Relaxed surfaces of SnCu20Be22Ni4Pb (Amm2)

Miller indices refer to the conventional cell with roughly a = 3.7 Å, b = 3.7 Å, c = 72.6 Å. A slab's termination, or an adsorbate's site, needn't be the most stable one. Unless it was free, the lattice is the bulk crystal's, which may come from another functional.

A (001) slab (22 Be, 20 Cu, 4 Ni, 1 Pb and 1 Sn atoms, net moment 0.4 μB), relaxed in r2SCAN with the first 38 atoms held:
48
Lattice="3.7243 0 0 0 3.7321 0 0 0 48.0969" pbc="T T F"
Ni 0 0 11.975
Ni 1.862 1.866 11.963
Be 1.862 0 13.215
Be 0 1.866 13.215
Cu 0 0 14.604
Cu 1.862 1.866 14.604
Be 1.862 0 15.985
Be 0 1.866 15.984
Cu 0 0 17.343
Cu 1.862 1.866 17.345
Be 1.862 0 18.698
Be 0 1.866 18.698
Cu 0 0 20.069
Cu 1.862 1.866 20.069
Be 1.862 0 21.434
Be 0 1.866 21.435
Cu 0 0 22.787
Cu 1.862 1.866 22.787
Be 1.862 0 24.152
Be 0 1.866 24.154
Cu 0 0 25.518
Cu 1.862 1.866 25.518
Be 1.862 0 26.869
Be 0 1.866 26.871
Cu 0 0 28.236
Cu 1.862 1.866 28.237
Be 1.862 0 29.608
Be 0 1.866 29.609
Cu 0 0 30.96
Cu 1.862 1.866 30.961
Be 1.862 0 32.32
Be 0 1.866 32.318
Cu 0 0 33.703
Cu 1.862 1.866 33.702
Be 1.862 0 35.091
Be 0 1.866 35.089
Ni 0 0 36.344
Ni 1.862 1.866 36.335
Pb 0 1.866 7.233
Cu 1.862 1.866 9.349
Cu 0 0 9.35
Be 0 1.866 10.712
Be 1.862 0 10.753
Be 1.862 0 37.597
Be 0 1.866 37.563
Cu 0 0 38.97
Cu 1.862 1.866 38.97
Sn 1.862 0 40.951

A (011) slab (66 Be, 60 Cu, 12 Ni, 3 Pb and 3 Sn atoms), relaxed in r2SCAN with the first 50 atoms held:
144
Lattice="3.7321 0 0 0 36.334 0 0 0 25.2379" pbc="T T F"
Cu 0 33.094 10.589
Cu 1.866 3.394 10.929
Be 0 4.798 11.001
Ni 1.866 6.025 11.064
Be 0 7.276 11.129
Cu 1.866 8.662 11.2
Be 0 10.042 11.271
Cu 1.866 11.4 11.34
Be 0 12.752 11.41
Cu 1.866 14.121 11.48
Be 0 15.484 11.55
Cu 1.866 16.835 11.619
Be 0 18.199 11.689
Cu 1.866 19.563 11.759
Be 0 20.912 11.828
Cu 1.866 22.278 11.899
Be 0 23.648 11.969
Cu 1.866 24.999 12.038
Be 0 26.356 12.108
Cu 1.866 27.736 12.179
Be 0 29.123 12.25
Ni 1.866 30.365 12.314
Be 0 31.585 12.376
Cu 1.866 32.971 12.447
Sn 0 34.911 12.547
Pb 1.866 1.183 12.681
Cu 0 3.34 12.791
Be 1.866 4.711 12.862
Ni 0 5.942 12.925
Be 1.866 7.18 12.988
Cu 0 8.568 13.06
Be 1.866 9.945 13.13
Cu 0 11.303 13.2
Be 1.866 12.656 13.269
Cu 0 14.025 13.34
Be 1.866 15.389 13.41
Cu 0 16.739 13.479
Be 1.866 18.105 13.549
Cu 0 19.467 13.619
Be 1.866 20.818 13.688
Cu 0 22.182 13.758
Be 1.866 23.553 13.829
Cu 0 24.902 13.898
Be 1.866 26.259 13.967
Cu 0 27.641 14.038
Be 1.866 29.025 14.109
Ni 0 30.279 14.174
Be 1.866 31.494 14.236
Cu 0 32.903 14.308
Cu 1.866 3.203 14.649
Be 0 5.136 7.32
Cu 1.866 3.772 7.368
Be 0 7.482 7.395
Ni 1.866 6.276 7.471
Cu 1.866 8.859 7.508
Be 0 10.247 7.579
Cu 1.866 11.581 7.63
Be 0 12.946 7.717
Cu 1.866 14.309 7.768
Be 0 15.664 7.851
Cu 1.866 17.031 7.909
Be 0 18.386 8.002
Cu 1.866 19.748 8.044
Be 0 21.11 8.135
Cu 1.866 22.467 8.184
Be 0 23.837 8.276
Cu 1.866 25.192 8.332
Be 0 26.524 8.426
Cu 1.866 27.919 8.484
Be 0 29.316 8.523
Ni 1.866 30.501 8.707
Be 0 31.669 8.665
Cu 1.866 33.036 8.783
Sn 0 34.964 8.766
Pb 1.866 1.385 8.984
Cu 0 3.543 9.06
Be 1.866 4.96 9.193
Ni 0 6.174 9.271
Be 1.866 7.396 9.292
Cu 0 8.771 9.344
Be 1.866 10.146 9.389
Cu 0 11.494 9.496
Be 1.866 12.844 9.515
Cu 0 14.215 9.634
Be 1.866 15.575 9.655
Cu 0 16.927 9.772
Be 1.866 18.299 9.799
Cu 0 19.66 9.913
Be 1.866 21.012 9.932
Cu 0 22.37 10.054
Be 1.866 23.741 10.074
Cu 0 25.085 10.202
Be 1.866 26.441 10.222
Cu 0 27.825 10.323
Be 1.866 29.196 10.398
Ni 0 30.438 10.511
Be 1.866 31.654 10.525
Be 0 4.648 14.706
Ni 1.866 5.87 14.724
Be 0 7.107 14.839
Cu 1.866 8.481 14.915
Be 0 9.862 15.02
Cu 1.866 11.216 15.037
Be 0 12.563 15.164
Cu 1.866 13.933 15.185
Be 0 15.29 15.307
Cu 1.866 16.642 15.323
Be 0 18.005 15.439
Cu 1.866 19.374 15.466
Be 0 20.727 15.584
Cu 1.866 22.088 15.603
Be 0 23.457 15.727
Cu 1.866 24.805 15.741
Be 0 26.159 15.852
Cu 1.866 27.535 15.891
Be 0 28.908 15.952
Ni 1.866 30.137 15.974
Be 0 31.334 16.052
Cu 1.866 32.772 16.181
Sn 0 34.744 16.201
Pb 1.866 1.119 16.428
Cu 0 3.273 16.428
Ni 0 5.802 16.529
Be 1.866 4.635 16.556
Be 1.866 6.988 16.717
Cu 0 8.381 16.753
Be 1.866 9.777 16.813
Cu 0 11.113 16.907
Be 1.866 12.466 16.962
Cu 0 13.835 17.055
Be 1.866 15.194 17.102
Cu 0 16.556 17.193
Be 1.866 17.915 17.236
Cu 0 19.272 17.33
Be 1.866 20.638 17.386
Cu 0 21.993 17.472
Be 1.866 23.357 17.519
Cu 0 24.722 17.609
Be 1.866 26.057 17.653
Cu 0 27.447 17.731
Be 1.866 28.818 17.845
Ni 0 30.031 17.778
Be 1.866 31.168 17.926
Cu 0 32.54 17.868

A (102) slab (66 Be, 60 Cu, 12 Ni, 3 Pb and 3 Sn atoms), relaxed in r2SCAN with the first 60 atoms held:
144
Lattice="3.7243 0 0 -1.8622 36.4776 0 0 0 26.7272" pbc="T T F"
Be 1.862 12.255 11.137
Ni 1.862 29.987 11.189
Cu 0 10.91 11.275
Be 0 28.753 11.316
Be 1.862 9.56 11.414
Cu 1.862 27.372 11.458
Cu 0 8.183 11.556
Be 0 25.998 11.599
Be 1.862 6.804 11.698
Cu 1.862 24.647 11.738
Ni 0 5.564 11.825
Be 0 23.299 11.877
Be 1.862 4.344 11.951
Cu 1.862 21.936 12.017
Cu 0 2.968 12.092
Be 0 20.578 12.157
Cu 1.862 19.232 12.295
Be 0 17.874 12.435
Cu 1.862 16.516 12.575
Pb 1.862 34.918 12.558
Be 0 15.171 12.713
Cu 0 32.811 12.775
Cu 1.862 13.811 12.853
Be 1.862 31.404 12.919
Be 0 12.446 12.993
Ni 0 30.19 13.044
Cu 1.862 11.102 13.131
Be 1.862 28.944 13.172
Be 0 9.749 13.271
Cu 0 27.563 13.314
Cu 1.862 8.373 13.412
Be 1.862 26.191 13.455
Be 0 6.992 13.554
Cu 0 24.836 13.595
Ni 1.862 5.746 13.682
Be 1.862 23.49 13.733
Be 0 4.54 13.806
Cu 0 22.126 13.873
Cu 1.862 3.132 13.951
Be 1.862 20.768 14.013
Sn 0 1.227 14.147
Cu 0 19.422 14.152
Be 1.862 18.063 14.291
Cu 0 16.706 14.431
Be 1.862 15.361 14.569
Cu 1.862 32.961 14.635
Cu 0 14.001 14.709
Be 1.862 12.636 14.85
Be 0 31.604 14.775
Ni 1.862 30.369 14.902
Cu 0 11.292 14.988
Be 0 29.135 15.029
Be 1.862 9.941 15.127
Cu 1.862 27.754 15.171
Cu 0 8.565 15.268
Be 0 26.38 15.312
Be 1.862 7.185 15.41
Ni 0 5.946 15.538
Cu 1.862 25.029 15.451
Be 0 23.681 15.589
Cu 1.861 32.006 7.346
Be -0.002 30.682 7.41
Be -0.002 28.337 7.601
Ni 1.861 29.524 7.599
Cu 1.861 26.962 7.777
Be -0.001 25.602 7.918
Cu 1.861 24.269 8.041
Be -0.001 22.914 8.2
Cu 1.861 21.558 8.321
Be -0.001 20.206 8.471
Cu 1.861 18.847 8.597
Be -0.002 17.497 8.758
Pb 1.871 34.496 8.764
Cu 1.861 16.136 8.873
Be -0.001 14.778 9.034
Cu 0.002 32.396 9.062
Cu 1.861 13.42 9.163
Be 1.863 30.962 9.241
Be -0.001 12.066 9.298
Ni 0 29.76 9.404
Cu 1.861 10.718 9.45
Be 1.863 28.53 9.481
Be -0.001 9.379 9.588
Cu 0 27.165 9.617
Cu 1.862 7.994 9.73
Be 1.862 25.792 9.729
Be -0.001 6.597 9.83
Cu 0 24.455 9.901
Be 1.861 23.108 9.993
Be -0.002 4.214 10.083
Ni 1.861 5.397 10.059
Cu -0.001 21.744 10.18
Cu 1.859 2.824 10.306
Be 1.86 20.389 10.269
Sn -0.01 0.895 10.38
Be 1.86 17.677 10.548
Cu -0.001 19.044 10.455
Cu -0.001 16.325 10.733
Be 1.861 14.972 10.823
Cu 1.863 32.594 10.895
Cu 0 13.618 11.014
Be 0 31.233 11.057
Be 1.861 4.715 15.678
Cu 1.862 22.319 15.713
Cu -0.002 3.348 15.836
Be 0.001 20.966 15.905
Cu 1.863 19.612 15.992
Be 0.002 18.26 16.177
Cu 1.863 16.896 16.27
Pb 1.877 35.29 16.327
Cu 0.003 33.121 16.388
Cu 1.863 14.194 16.546
Be 0.002 15.55 16.456
Be 1.864 31.725 16.627
Be 0.001 12.832 16.733
Ni 0.002 30.543 16.668
Cu 1.863 11.483 16.825
Be 1.863 29.339 16.898
Be 0.001 10.146 16.994
Cu 0.001 27.945 16.995
Cu 1.862 8.774 17.11
Be 1.863 26.563 17.139
Be 0 7.412 17.242
Ni 1.862 6.183 17.331
Cu 0.001 25.22 17.275
Be 1.863 23.872 17.428
Be -0.001 4.986 17.489
Cu 0.001 22.519 17.564
Cu 1.861 3.563 17.689
Be 1.863 21.157 17.691
Sn -0.006 1.642 17.936
Cu 0.002 19.799 17.852
Be 1.864 18.443 17.969
Cu 0.001 17.091 18.129
Be 1.863 15.733 18.253
Cu 0.001 14.38 18.405
Be 1.863 13.024 18.527
Cu 0.001 11.671 18.684
Be 1.863 10.339 18.81
Cu 0.001 8.982 18.947
Ni 0.002 6.422 19.131
Be 1.864 7.613 19.132
Be 1.864 5.284 19.34
Cu 0.001 3.943 19.401

A (100) slab (66 Be, 60 Cu, 12 Ni, 3 Pb and 3 Sn atoms), relaxed in r2SCAN with the first 48 atoms held:
144
Lattice="3.7243 0 0 -1.8622 36.2862 0 0 0 23.7503" pbc="T T F"
Sn 0 1.233 10.942
Cu 1.862 3.149 10.942
Be 0 4.564 10.942
Ni 1.862 5.776 10.942
Be 0 7.029 10.942
Cu 1.862 8.417 10.942
Be 0 9.8 10.942
Cu 1.862 11.161 10.942
Be 0 12.512 10.942
Cu 1.862 13.884 10.942
Be 0 15.251 10.942
Cu 1.862 16.603 10.942
Be 0 17.968 10.942
Cu 1.862 19.334 10.942
Be 0 20.687 10.942
Cu 1.862 22.052 10.942
Be 0 23.422 10.942
Cu 1.862 24.777 10.942
Be 0 26.136 10.942
Cu 1.862 27.516 10.942
Be 0 28.905 10.942
Ni 1.862 30.146 10.942
Be 0 31.387 10.942
Cu 1.862 32.751 10.942
Cu 0 3.176 12.808
Be 1.862 4.559 12.808
Ni 0 5.785 12.808
Be 1.862 7.031 12.808
Cu 0 8.418 12.808
Be 1.862 9.802 12.808
Cu 0 11.159 12.808
Be 1.862 12.511 12.808
Cu 0 13.883 12.808
Be 1.862 15.25 12.808
Cu 0 16.602 12.808
Be 1.862 17.966 12.808
Cu 0 19.333 12.808
Be 1.862 20.686 12.808
Cu 0 22.051 12.808
Be 1.862 23.422 12.808
Cu 0 24.776 12.808
Be 1.862 26.137 12.808
Cu 0 27.517 12.808
Be 1.862 28.905 12.808
Ni 0 30.158 12.808
Be 1.862 31.378 12.808
Cu 0 32.792 12.808
Pb 1.862 34.91 12.808
Sn -0.001 1.35 7.226
Be 0 4.661 7.237
Be 0.001 7.026 7.205
Cu 1.863 8.423 7.235
Cu 1.863 11.152 7.228
Be 0.001 12.511 7.245
Cu 1.862 13.881 7.223
Be 0 15.242 7.24
Cu 1.862 16.606 7.221
Be 0 17.967 7.245
Cu 1.862 19.327 7.225
Be -0.001 20.693 7.238
Cu 1.862 22.055 7.225
Be -0.001 23.416 7.235
Cu 1.862 24.777 7.229
Be -0.001 26.114 7.243
Cu 1.862 27.485 7.246
Be -0.001 28.872 7.203
Be -0.001 31.219 7.249
Cu 1.862 3.272 7.325
Ni 1.862 5.83 7.332
Be 0.001 9.82 7.251
Ni 1.862 30.05 7.325
Cu 1.864 32.54 7.315
Pb 1.883 34.91 8.878
Be 1.862 12.511 9.044
Be 1.862 15.245 9.042
Be 1.862 17.965 9.047
Be 1.862 20.691 9.043
Cu -0.001 3.223 9.096
Be 1.862 4.608 9.1
Ni 0 5.823 9.139
Be 1.861 7.058 9.087
Cu -0.001 8.426 9.082
Be 1.861 9.809 9.054
Cu 0 11.162 9.102
Cu 0.001 13.885 9.095
Cu 0 16.598 9.092
Cu 0 19.333 9.092
Cu 0 22.053 9.093
Be 1.863 23.422 9.051
Cu 0.001 24.77 9.095
Be 1.863 26.122 9.068
Cu 0.001 27.498 9.089
Be 1.864 28.871 9.099
Ni 0.002 30.108 9.142
Be 1.867 31.308 9.105
Cu 0.005 32.778 9.065
Ni 1.86 5.821 14.615
Be -0.002 7.068 14.649
Ni 1.863 30.116 14.609
Be 0 31.34 14.629
Cu 1.859 3.17 14.702
Be -0.004 4.632 14.652
Cu 1.861 8.434 14.661
Be -0.001 9.814 14.679
Cu 1.861 11.169 14.653
Be -0.001 12.516 14.699
Cu 1.862 13.885 14.655
Be 0 15.246 14.707
Cu 1.862 16.604 14.659
Be 0 17.969 14.7
Cu 1.862 19.339 14.657
Be 0.001 20.691 14.708
Cu 1.862 22.052 14.657
Be 0.001 23.426 14.703
Cu 1.862 24.773 14.65
Be 0.001 26.129 14.698
Cu 1.863 27.511 14.668
Be 0.001 28.885 14.659
Cu 1.865 32.74 14.65
Sn -0.009 1.251 14.861
Ni 0 5.899 16.432
Ni 0.001 30.124 16.409
Cu 0.002 32.685 16.375
Cu -0.002 3.415 16.461
Be 1.862 4.742 16.528
Cu 0 8.458 16.502
Be 1.862 9.825 16.505
Cu 0 11.159 16.519
Be 1.863 12.522 16.513
Cu 0 13.88 16.527
Be 1.863 15.243 16.511
Cu 0 16.608 16.526
Be 1.863 17.97 16.508
Cu 0 19.328 16.528
Be 1.863 20.694 16.511
Cu 0 22.055 16.527
Be 1.862 23.425 16.507
Cu 0 24.786 16.522
Be 1.862 26.122 16.497
Cu 0 27.527 16.511
Be 1.863 28.924 16.546
Be 1.864 31.295 16.498
Be 1.862 7.076 16.557
Pb 1.866 34.797 16.552

A (104) slab (66 Be, 60 Cu, 12 Ni, 3 Pb and 3 Sn atoms), relaxed in r2SCAN with the first 86 atoms held:
144
Lattice="3.7243 0 0 -1.8622 37.046 0 0 0 29.5178" pbc="T T F"
Be 1.862 19.133 11.469
Cu 1.862 9.428 11.56
Be 0 27.56 11.64
Cu 0 17.809 11.741
Be 0 8.095 11.834
Cu 1.862 26.2 11.92
Be 1.862 16.47 12.017
Cu 1.862 6.741 12.113
Be 0 24.848 12.198
Cu 0 15.134 12.291
Pb 1.862 33.818 12.258
Be 0 5.381 12.392
Cu 1.862 23.517 12.472
Ni 1.862 4.154 12.645
Be 1.862 13.809 12.564
Be 0 22.19 12.745
Cu 0 31.744 12.685
Cu 0 12.471 12.839
Be 0 2.967 12.889
Cu 1.862 20.848 13.021
Be 1.862 30.358 12.97
Be 1.862 11.127 13.116
Cu 1.862 1.58 13.174
Ni 0 29.163 13.216
Be 0 19.51 13.296
Cu 0 9.802 13.388
Be 1.862 27.936 13.468
Cu 1.862 18.185 13.569
Sn 1.862 36.75 13.56
Be 1.862 8.473 13.662
Cu 0 26.576 13.748
Be 0 16.848 13.844
Cu 0 7.118 13.94
Be 1.862 25.225 14.026
Cu 1.862 15.51 14.119
Be 1.862 5.759 14.22
Cu 0 23.891 14.3
Be 0 14.186 14.391
Ni 0 4.539 14.471
Cu 1.862 32.079 14.521
Be 1.862 22.566 14.573
Be 1.862 3.338 14.718
Cu 1.862 12.847 14.667
Cu 0 21.223 14.849
Be 0 30.743 14.796
Be 0 11.503 14.943
Cu 0 1.983 14.997
Ni 1.862 29.527 15.046
Be 1.862 19.885 15.124
Cu 1.862 10.18 15.216
Be 0 28.312 15.296
Cu 0 18.561 15.397
Be 0 8.847 15.49
Cu 1.862 26.952 15.576
Be 1.862 17.222 15.672
Cu 1.862 7.493 15.768
Cu 0 15.886 15.947
Be 0 25.6 15.854
Pb 1.862 34.57 15.914
Be 0 6.133 16.048
Cu 1.862 24.269 16.128
Be 1.862 14.561 16.22
Ni 1.862 4.906 16.3
Cu 0 32.496 16.341
Be 0 22.942 16.401
Be 0 3.719 16.545
Cu 0 13.223 16.495
Be 1.862 31.11 16.625
Cu 1.862 21.6 16.677
Cu 1.862 2.332 16.83
Be 1.862 11.879 16.771
Ni 0 29.915 16.871
Cu 0 10.554 17.044
Be 0 20.262 16.952
Be 1.862 28.688 17.124
Sn 0 0.456 17.216
Cu 1.862 18.937 17.224
Be 1.862 9.225 17.317
Cu 0 27.328 17.403
Be 0 17.6 17.5
Cu 0 7.87 17.596
Be 1.862 25.977 17.682
Cu 1.862 16.262 17.775
Be 1.862 6.511 17.875
Be 0 14.938 18.047
Cu 0 24.643 17.956
Cu 1.867 30.386 7.395
Be 0.005 29.057 7.556
Ni 1.866 27.935 7.878
Be 0.004 26.761 7.979
Cu 1.864 25.413 8.306
Be 0.001 24.069 8.575
Pb 1.864 32.951 8.619
Cu 1.863 22.769 8.836
Cu 0.003 30.91 9.031
Be 0 21.43 9.128
Cu 1.862 20.096 9.394
Be 1.864 29.535 9.383
Ni 0.002 28.348 9.643
Be 0 18.773 9.66
Cu 1.862 17.431 9.943
Be 1.864 27.15 9.856
Cu 0.002 25.804 10.107
Be 0 16.103 10.205
Be 1.864 24.452 10.365
Cu 1.862 14.77 10.487
Cu 0.001 23.143 10.664
Be 0 13.431 10.753
Be 1.864 21.81 10.894
Cu 1.863 31.313 10.859
Cu 1.862 12.107 11.039
Be 0 29.98 11.138
Cu 0.001 20.469 11.216
Be 0 10.759 11.308
Ni 1.863 28.761 11.432
Ni 0 5.312 18.086
Be 1.862 23.313 18.208
Cu 1.862 13.6 18.299
Be 1.862 4.098 18.385
Cu 0 21.962 18.478
Be -0.001 12.261 18.624
Cu -0.001 2.761 18.657
Be 1.862 20.64 18.767
Cu 1.861 10.927 18.852
Cu 0 19.301 19.029
Be -0.002 9.619 19.151
Be 1.862 17.969 19.311
Cu 1.861 8.273 19.409
Cu 0 16.64 19.574
Be -0.001 6.926 19.661
Ni 1.861 5.731 19.876
Be 1.862 15.297 19.854
Be -0.001 4.539 20.134
Cu 0 13.976 20.122
Be 1.862 12.643 20.388
Cu 1.86 3.159 20.492
Cu -0.001 11.304 20.681
Sn 0 1.235 20.835
Be 1.86 10.004 20.944
Cu -0.002 8.661 21.213
Be 1.858 7.311 21.539
Ni -0.004 6.133 21.639
Be 1.857 5.015 21.962
Cu -0.004 3.675 22.122

A (013) slab (66 Be, 60 Cu, 12 Ni, 3 Pb and 3 Sn atoms), relaxed in r2SCAN with the first 70 atoms held:
144
Lattice="3.7321 0 0 0 36.7137 0 0 0 28.133" pbc="T T F"
Be 0 7.579 11.482
Cu 0 20.021 11.514
Be 0 32.203 11.505
Cu 1.866 8.951 11.694
Be 1.866 21.358 11.72
Cu 1.866 33.575 11.717
Be 0 10.316 11.904
Cu 0 22.708 11.928
Sn 0 35.495 12.012
Cu 1.866 11.66 12.111
Be 1.866 24.065 12.137
Be 0 12.998 12.317
Cu 0 25.4 12.342
Pb 1.866 1.36 12.409
Cu 1.866 14.353 12.525
Be 1.866 26.743 12.549
Cu 0 3.494 12.738
Be 0 15.701 12.733
Cu 0 28.111 12.759
Be 1.866 4.851 12.947
Cu 1.866 17.039 12.939
Be 1.866 29.481 12.97
Ni 0 6.069 13.134
Be 0 18.388 13.147
Ni 0 30.721 13.161
Be 1.866 7.295 13.323
Be 1.866 31.924 13.347
Cu 1.866 19.738 13.355
Cu 0 8.668 13.534
Be 0 21.074 13.56
Cu 0 33.318 13.561
Be 1.866 10.031 13.744
Cu 1.866 22.425 13.768
Cu 0 11.375 13.951
Be 0 23.781 13.977
Be 1.866 12.714 14.157
Cu 1.866 25.118 14.183
Cu 0 14.069 14.366
Be 0 26.461 14.389
Cu 1.866 3.17 14.572
Be 1.866 15.419 14.574
Cu 1.866 27.827 14.6
Be 0 4.559 14.786
Cu 0 16.755 14.779
Be 0 29.2 14.811
Ni 1.866 5.774 14.973
Be 1.866 18.107 14.987
Ni 1.866 30.429 15
Be 0 7.012 15.163
Cu 0 19.454 15.195
Be 0 31.636 15.186
Cu 1.866 8.384 15.375
Be 1.866 20.792 15.401
Cu 1.866 33.008 15.397
Be 0 9.749 15.585
Cu 0 22.141 15.609
Sn 0 34.928 15.693
Cu 1.866 11.093 15.792
Be 1.866 23.498 15.817
Be 0 12.431 15.998
Cu 0 24.833 16.023
Pb 1.866 0.793 16.09
Cu 1.866 13.786 16.206
Be 1.866 26.176 16.23
Cu 0 2.928 16.419
Be 0 15.134 16.414
Cu 0 27.544 16.44
Be 1.866 4.284 16.628
Cu 1.866 16.472 16.62
Be 1.866 28.914 16.651
Cu 1.866 4.538 7.391
Be 0 5.882 7.474
Ni 1.866 7.002 7.762
Be 0 8.182 7.777
Cu 1.866 9.546 8.051
Be 0 10.903 8.242
Cu 1.866 12.217 8.44
Be 0 13.569 8.664
Pb 1.866 2.014 8.753
Cu 1.866 14.914 8.854
Cu 0 4.091 9.039
Be 0 16.255 9.073
Be 1.866 5.47 9.344
Cu 1.866 17.612 9.268
Ni 0 6.684 9.529
Be 0 18.95 9.487
Be 1.866 7.887 9.692
Cu 1.866 20.306 9.686
Cu 0 9.251 9.858
Be 0 21.651 9.894
Be 1.866 10.617 10.057
Cu 1.866 22.987 10.112
Cu 0 11.938 10.285
Be 0 24.349 10.311
Be 1.866 13.283 10.447
Cu 1.866 25.686 10.531
Cu 0 14.636 10.702
Be 0 27.017 10.737
Cu 1.866 3.757 10.907
Be 1.866 15.986 10.856
Cu 1.866 28.401 10.95
Be 0 5.135 11.092
Cu 0 17.32 11.111
Be 0 29.797 11.121
Ni 1.866 6.356 11.339
Be 1.866 18.68 11.277
Ni 1.866 30.993 11.406
Ni 0 5.5 16.727
Ni 0 30.136 16.799
Be 0 17.814 16.856
Be 1.866 6.696 17.015
Cu 1.866 19.172 17.023
Be 1.866 31.352 17.049
Cu 0 8.092 17.183
Cu 0 32.727 17.238
Be 0 20.508 17.277
Be 1.866 9.475 17.399
Cu 1.866 21.858 17.431
Cu 0 10.808 17.601
Be 0 23.21 17.686
Be 1.866 12.146 17.822
Cu 1.866 24.556 17.851
Cu 0 13.507 18.023
Be 0 25.876 18.075
Be 1.866 14.843 18.242
Cu 1.866 27.237 18.275
Cu 0 16.189 18.447
Be 0 28.601 18.445
Be 1.866 17.542 18.649
Ni 1.866 29.801 18.611
Be 0 31.015 18.798
Cu 0 18.88 18.865
Be 1.866 20.238 19.059
Cu 1.866 32.402 19.104
Cu 0 21.579 19.281
Sn 0 34.349 19.346
Be 1.866 22.923 19.469
Cu 0 24.274 19.695
Be 1.866 25.59 19.895
Cu 0 26.943 20.083
Be 1.866 28.304 20.358
Ni 0 29.488 20.38
Be 1.866 30.609 20.663
Cu 0 31.96 20.751

A (011) slab (66 Be, 60 Cu, 12 Ni, 3 Pb and 3 Sn atoms), relaxed in r2SCAN with the first 53 atoms held:
144
Lattice="3.7321 0 0 0 36.334 0 0 0 25.4676" pbc="T T F"
Sn 0 35.102 10.685
Pb 1.866 1.374 10.819
Cu 0 3.531 10.929
Be 1.866 4.902 11
Ni 0 6.133 11.063
Be 1.866 7.371 11.127
Cu 0 8.758 11.198
Be 1.866 10.136 11.268
Cu 0 11.494 11.338
Be 1.866 12.847 11.408
Cu 0 14.216 11.478
Be 1.866 15.58 11.548
Cu 0 16.93 11.617
Be 1.866 18.296 11.687
Cu 0 19.658 11.757
Be 1.866 21.009 11.826
Cu 0 22.373 11.896
Be 1.866 23.744 11.967
Cu 0 25.092 12.036
Be 1.866 26.449 12.106
Cu 0 27.832 12.177
Be 1.866 29.216 12.248
Ni 0 30.47 12.312
Be 1.866 31.685 12.374
Cu 0 33.094 12.447
Cu 1.866 3.394 12.787
Be 0 4.798 12.859
Ni 1.866 6.025 12.922
Be 0 7.276 12.986
Cu 1.866 8.662 13.057
Be 0 10.042 13.128
Cu 1.866 11.4 13.198
Be 0 12.752 13.267
Cu 1.866 14.121 13.338
Be 0 15.484 13.407
Cu 1.866 16.835 13.477
Be 0 18.199 13.547
Cu 1.866 19.563 13.617
Be 0 20.912 13.686
Cu 1.866 22.278 13.756
Be 0 23.648 13.826
Cu 1.866 24.999 13.896
Be 0 26.356 13.965
Cu 1.866 27.736 14.036
Be 0 29.123 14.107
Ni 1.866 30.365 14.171
Be 0 31.585 14.234
Cu 1.866 32.971 14.305
Sn 0 34.911 14.404
Pb 1.866 1.183 14.538
Cu 0 3.34 14.649
Be 1.866 4.711 14.719
Ni 0 5.942 14.782
Be 1.866 5.245 7.342
Cu 0 3.91 7.372
Be 1.866 7.589 7.403
Ni 0 6.402 7.461
Cu 0 8.98 7.504
Be 1.866 10.347 7.582
Cu 0 11.69 7.629
Be 1.866 13.046 7.712
Cu 0 14.406 7.762
Be 1.866 15.764 7.851
Cu 0 17.125 7.902
Be 1.866 18.484 7.994
Cu 0 19.841 8.041
Be 1.866 21.205 8.132
Cu 0 22.565 8.185
Be 1.866 23.925 8.276
Cu 0 25.292 8.329
Be 1.866 26.621 8.412
Cu 0 28.002 8.486
Be 1.866 29.384 8.504
Ni 0 30.568 8.702
Be 1.866 31.72 8.66
Cu 0 33.063 8.843
Cu 1.866 3.641 9.078
Be 0 5.049 9.18
Ni 1.866 6.29 9.274
Be 0 7.504 9.278
Cu 1.866 8.882 9.352
Be 0 10.253 9.388
Cu 1.866 11.593 9.496
Be 0 12.948 9.516
Cu 1.866 14.313 9.635
Be 0 15.673 9.647
Cu 1.866 17.026 9.77
Be 0 18.39 9.792
Cu 1.866 19.751 9.911
Be 0 21.11 9.927
Cu 1.866 22.465 10.053
Be 0 23.838 10.073
Cu 1.866 25.184 10.194
Be 0 26.538 10.232
Cu 1.866 27.911 10.322
Be 0 29.281 10.408
Ni 1.866 30.508 10.507
Be 0 31.71 10.55
Cu 1.866 33.15 10.561
Be 1.866 7.181 14.841
Cu 0 8.563 14.914
Be 1.866 9.944 15.008
Cu 0 11.302 15.041
Be 1.866 12.649 15.156
Cu 0 14.026 15.185
Be 1.866 15.381 15.303
Cu 0 16.737 15.324
Be 1.866 18.104 15.44
Cu 0 19.47 15.465
Be 1.866 20.822 15.584
Cu 0 22.185 15.601
Be 1.866 23.554 15.72
Cu 0 24.902 15.734
Be 1.866 26.257 15.848
Cu 0 27.639 15.894
Be 1.866 29.006 15.961
Ni 0 30.238 15.974
Be 1.866 31.433 16.08
Cu 0 32.798 16.127
Cu 1.866 3.361 16.479
Be 0 4.712 16.599
Ni 1.866 5.879 16.552
Be 0 7.087 16.729
Cu 1.866 8.469 16.752
Be 0 9.858 16.818
Cu 1.866 11.195 16.901
Be 0 12.56 16.96
Cu 1.866 13.922 17.045
Be 0 15.286 17.105
Cu 1.866 16.649 17.189
Be 0 18.007 17.238
Cu 1.866 19.37 17.33
Be 0 20.734 17.38
Cu 1.866 22.092 17.469
Be 0 23.464 17.518
Cu 1.866 24.817 17.603
Be 0 26.155 17.648
Cu 1.866 27.548 17.736
Sn 0 34.855 17.651
Pb 1.866 1.011 17.822
Be 0 28.938 17.844
Ni 1.866 30.147 17.789
Be 0 31.28 17.937
Cu 1.866 32.729 17.899
